Relaxed structures: Ag(111) on WO3(−101) (monoclinic tungsten trioxide structure)

The metal film is strained to fit the substrate, and the learned potential PET-MAD placed it. DFT then relaxed the substrate's upper half and the film's two nearest planes, with the rest of the film rigid.

The substrate's slab alone (96 O and 32 W atoms), relaxed in r2SCAN+rVV10:
128
Lattice="-7.6194 7.4324 0 -7.6194 -7.4324 0 0 0 36.1303" pbc="T T F"
O -10.736 -3.789 5.501
O -11.168 0.102 5.5
O -3.549 0.102 5.5
O -10.736 3.643 5.501
W -10.818 -3.649 7.18
W -11.04 0.087 7.182
W -3.421 0.087 7.182
W -10.818 3.783 7.18
O -10.7 -1.817 7.352
O -3.081 -1.817 7.352
O -11.15 1.896 7.521
O -3.531 1.896 7.521
O -9.154 -3.916 8.002
O -4.948 -3.485 8.006
O -12.684 -0.242 8.013
O -5.064 -0.242 8.013
O -9.255 0.184 7.977
O -1.636 0.184 7.977
O -9.154 3.516 8.002
O -4.948 3.947 8.006
O -7.039 -3.47 9.605
O -14.818 -0.379 9.626
O -7.199 -0.379 9.626
O -13.097 1.789 9.605
O -5.478 1.789 9.605
O -7.039 3.962 9.605
O -9.336 -1.934 9.701
O -9.336 5.498 9.701
W -5.035 -3.921 9.832
W -9.236 -0.148 9.821
W -1.616 -0.148 9.821
W -5.035 3.512 9.832
W -8.735 -3.847 9.886
W -13.09 -0.205 9.907
W -5.47 -0.205 9.907
W -8.735 3.585 9.886
O -10.971 0.192 10.033
O -3.351 0.192 10.033
O -8.686 -5.637 10.076
O -10.899 -4.053 10.058
O -8.686 1.796 10.076
O -10.899 3.38 10.058
O -12.616 -1.916 10.191
O -4.997 -1.916 10.191
O -5.533 -3.999 11.713
O -8.776 -3.454 11.703
O -8.792 -0.272 11.707
O -1.172 -0.272 11.707
O -13.131 0.277 11.705
O -5.512 0.277 11.705
O -5.533 3.433 11.713
O -8.776 3.978 11.703
O -10.969 -3.924 13.229
O -12.62 -1.792 13.18
O -5.001 -1.792 13.18
O -10.873 0.377 13.228
O -3.254 0.377 13.228
O -10.969 3.509 13.229
O -8.666 -5.502 13.272
O -8.666 1.931 13.272
W -5.446 -3.503 13.497
W -8.751 0.16 13.502
W -1.131 0.16 13.502
W -5.446 3.93 13.497
W -9.283 -3.557 13.569
W -12.588 0.214 13.574
W -4.968 0.214 13.574
W -9.283 3.876 13.569
O -7.166 -3.334 13.807
O -9.371 -1.784 13.773
O -14.678 -0.21 13.816
O -7.059 -0.211 13.816
O -7.166 4.099 13.807
O -9.371 5.649 13.772
O -13.038 1.928 13.862
O -5.419 1.928 13.862
O -9.221 -3.976 15.372
O -4.923 -3.425 15.368
O -12.507 -0.256 15.367
O -4.887 -0.257 15.366
O -9.255 0.267 15.363
O -1.635 0.267 15.363
O -9.22 3.457 15.373
O -4.923 4.007 15.367
O -13.044 1.839 16.893
O -5.426 1.839 16.893
O -9.316 -1.824 16.993
O -14.75 -0.268 17.046
O -7.131 -0.27 17.043
O -9.316 5.609 16.993
O -7.071 -3.447 17.053
O -7.071 3.985 17.054
W -4.948 -3.883 17.171
W -8.838 -3.547 17.232
W -9.262 0.175 17.218
W -1.644 0.175 17.219
W -4.948 3.549 17.171
W -8.838 3.884 17.233
W -12.988 -0.164 17.253
W -5.369 -0.164 17.251
O -8.741 -5.552 17.389
O -10.833 -4.034 17.435
O -8.739 1.879 17.39
O -10.833 3.398 17.434
O -12.554 -1.892 17.468
O -4.935 -1.89 17.469
O -10.996 0.329 17.472
O -3.379 0.329 17.472
O -5.348 -3.937 19.062
O -8.789 -3.503 19.102
O -8.88 -0.198 19.08
O -1.264 -0.194 19.08
O -13.069 0.232 19.086
O -5.454 0.234 19.085
O -5.347 3.491 19.063
O -8.789 3.926 19.1
O -6.88 -1.834 19.603
O -6.884 5.599 19.588
O -7.332 -5.548 19.657
O -7.337 1.885 19.667
W -7.006 -3.676 19.889
W -14.828 0.032 19.892
W -7.21 0.033 19.897
W -7.005 3.757 19.888
O -6.879 -3.687 21.571
O -14.926 -0.035 21.573
O -7.308 -0.035 21.58
O -6.875 3.755 21.567

The substrate's slab alone (96 O and 32 W atoms), relaxed in r2SCAN+rVV10:
128
Lattice="-7.6194 7.4324 0 -7.6194 -7.4324 0 0 0 36.1303" pbc="T T F"
O -10.736 -3.789 5.501
O -11.168 0.102 5.5
O -3.549 0.102 5.5
O -10.736 3.643 5.501
W -10.818 -3.649 7.18
W -11.04 0.087 7.182
W -3.421 0.087 7.182
W -10.818 3.783 7.18
O -10.7 -1.817 7.352
O -3.081 -1.817 7.352
O -11.15 1.896 7.521
O -3.531 1.896 7.521
O -9.154 -3.916 8.002
O -4.948 -3.485 8.006
O -12.684 -0.242 8.013
O -5.064 -0.242 8.013
O -9.255 0.184 7.977
O -1.636 0.184 7.977
O -9.154 3.516 8.002
O -4.948 3.947 8.006
O -7.039 -3.47 9.605
O -14.818 -0.379 9.626
O -7.199 -0.379 9.626
O -13.097 1.789 9.605
O -5.478 1.789 9.605
O -7.039 3.962 9.605
O -9.336 -1.934 9.701
O -9.336 5.498 9.701
W -5.035 -3.921 9.832
W -9.236 -0.148 9.821
W -1.616 -0.148 9.821
W -5.035 3.512 9.832
W -8.735 -3.847 9.886
W -13.09 -0.205 9.907
W -5.47 -0.205 9.907
W -8.735 3.585 9.886
O -10.971 0.192 10.033
O -3.351 0.192 10.033
O -8.686 -5.637 10.076
O -10.899 -4.053 10.058
O -8.686 1.796 10.076
O -10.899 3.38 10.058
O -12.616 -1.916 10.191
O -4.997 -1.916 10.191
O -5.533 -3.999 11.713
O -8.776 -3.454 11.703
O -8.792 -0.272 11.707
O -1.172 -0.272 11.707
O -13.131 0.277 11.705
O -5.512 0.277 11.705
O -5.533 3.433 11.713
O -8.776 3.978 11.703
O -10.969 -3.924 13.229
O -12.62 -1.792 13.18
O -5.001 -1.792 13.18
O -10.873 0.377 13.228
O -3.254 0.377 13.228
O -10.969 3.509 13.229
O -8.666 -5.502 13.272
O -8.666 1.931 13.272
W -5.446 -3.503 13.497
W -8.751 0.16 13.502
W -1.131 0.16 13.502
W -5.446 3.93 13.497
W -9.283 -3.557 13.569
W -12.588 0.214 13.574
W -4.968 0.214 13.574
W -9.283 3.876 13.569
O -7.166 -3.334 13.807
O -9.372 -1.783 13.765
O -14.676 -0.211 13.807
O -7.056 -0.211 13.807
O -7.166 4.099 13.807
O -9.372 5.649 13.765
O -13.043 1.924 13.858
O -5.424 1.924 13.858
O -9.231 -3.975 15.368
O -4.917 -3.451 15.368
O -12.507 -0.273 15.361
O -4.887 -0.273 15.361
O -9.24 0.246 15.372
O -1.62 0.246 15.372
O -9.231 3.458 15.368
O -4.917 3.981 15.368
O -13.049 1.796 16.89
O -5.429 1.796 16.89
O -9.356 -1.925 17.011
O -14.75 -0.352 17.025
O -7.13 -0.352 17.025
O -9.356 5.507 17.011
O -7.063 -3.52 17.051
O -7.063 3.912 17.051
W -4.946 -3.931 17.169
W -12.994 -0.214 17.242
W -5.374 -0.214 17.242
W -9.295 -0.137 17.193
W -1.676 -0.137 17.193
W -4.946 3.501 17.169
W -8.798 -3.87 17.253
W -8.798 3.563 17.253
O -8.69 -5.654 17.365
O -10.835 -4.111 17.441
O -8.69 1.778 17.365
O -10.835 3.321 17.441
O -12.542 -1.931 17.462
O -4.923 -1.931 17.462
O -10.99 0.251 17.462
O -3.371 0.251 17.462
O -5.348 -3.955 19.061
O -8.783 -3.54 19.1
O -8.876 -0.196 19.074
O -1.257 -0.196 19.074
O -13.075 0.223 19.069
O -5.456 0.223 19.069
O -5.348 3.477 19.061
O -8.783 3.893 19.1
O -6.886 -1.822 19.554
O -6.886 5.61 19.554
O -7.324 -5.536 19.709
O -7.324 1.896 19.709
W -6.997 -3.632 19.889
W -14.825 0.065 19.891
W -7.206 0.065 19.892
W -6.997 3.8 19.889
O -6.876 -3.622 21.57
O -14.902 -0.064 21.571
O -7.283 -0.064 21.571
O -6.876 3.81 21.57

The strained film alone (60 Ag atoms), relaxed in r2SCAN+rVV10:
60
Lattice="-7.6194 7.4324 0 -7.6194 -7.4324 0 0 0 36.1303" pbc="T T F"
Ag -7.813 -4.705 23.943
Ag -10.353 -3.219 23.943
Ag -5.273 -3.219 23.943
Ag -12.893 -1.733 23.943
Ag -7.813 -1.733 23.943
Ag -2.733 -1.733 23.943
Ag -10.353 -0.246 23.943
Ag -5.273 -0.246 23.943
Ag -12.893 1.24 23.943
Ag -7.813 1.24 23.943
Ag -2.733 1.24 23.943
Ag -10.353 2.727 23.943
Ag -5.273 2.727 23.943
Ag -7.813 4.213 23.943
Ag -7.813 7.186 23.943
Ag -8.639 -6.192 26.236
Ag -6.099 -4.705 26.236
Ag -8.639 -3.219 26.236
Ag -3.559 -3.219 26.236
Ag -11.179 -1.732 26.236
Ag -6.099 -1.732 26.236
Ag -13.718 -0.246 26.236
Ag -8.639 -0.246 26.236
Ag -3.559 -0.246 26.236
Ag -11.179 1.241 26.236
Ag -6.099 1.24 26.236
Ag -8.639 2.727 26.236
Ag -3.559 2.727 26.236
Ag -6.099 4.213 26.236
Ag -8.639 5.7 26.236
Ag -6.909 -6.19 28.526
Ag -9.449 -4.703 28.526
Ag -6.909 -3.217 28.526
Ag -9.449 -1.73 28.526
Ag -4.369 -1.73 28.526
Ag -11.989 -0.244 28.526
Ag -6.909 -0.244 28.526
Ag -1.829 -0.244 28.526
Ag -9.449 1.243 28.526
Ag -4.369 1.243 28.526
Ag -11.989 2.729 28.526
Ag -6.909 2.729 28.526
Ag -9.449 4.215 28.526
Ag -4.369 4.215 28.526
Ag -6.909 5.702 28.526
Ag -7.755 -4.703 30.879
Ag -10.295 -3.217 30.879
Ag -5.216 -3.217 30.879
Ag -12.835 -1.73 30.879
Ag -7.755 -1.73 30.879
Ag -2.676 -1.73 30.879
Ag -10.295 -0.244 30.879
Ag -5.216 -0.244 30.879
Ag -12.835 1.243 30.879
Ag -7.755 1.243 30.879
Ag -2.676 1.243 30.879
Ag -10.295 2.729 30.879
Ag -5.216 2.729 30.879
Ag -7.755 4.215 30.879
Ag -7.755 7.188 30.879
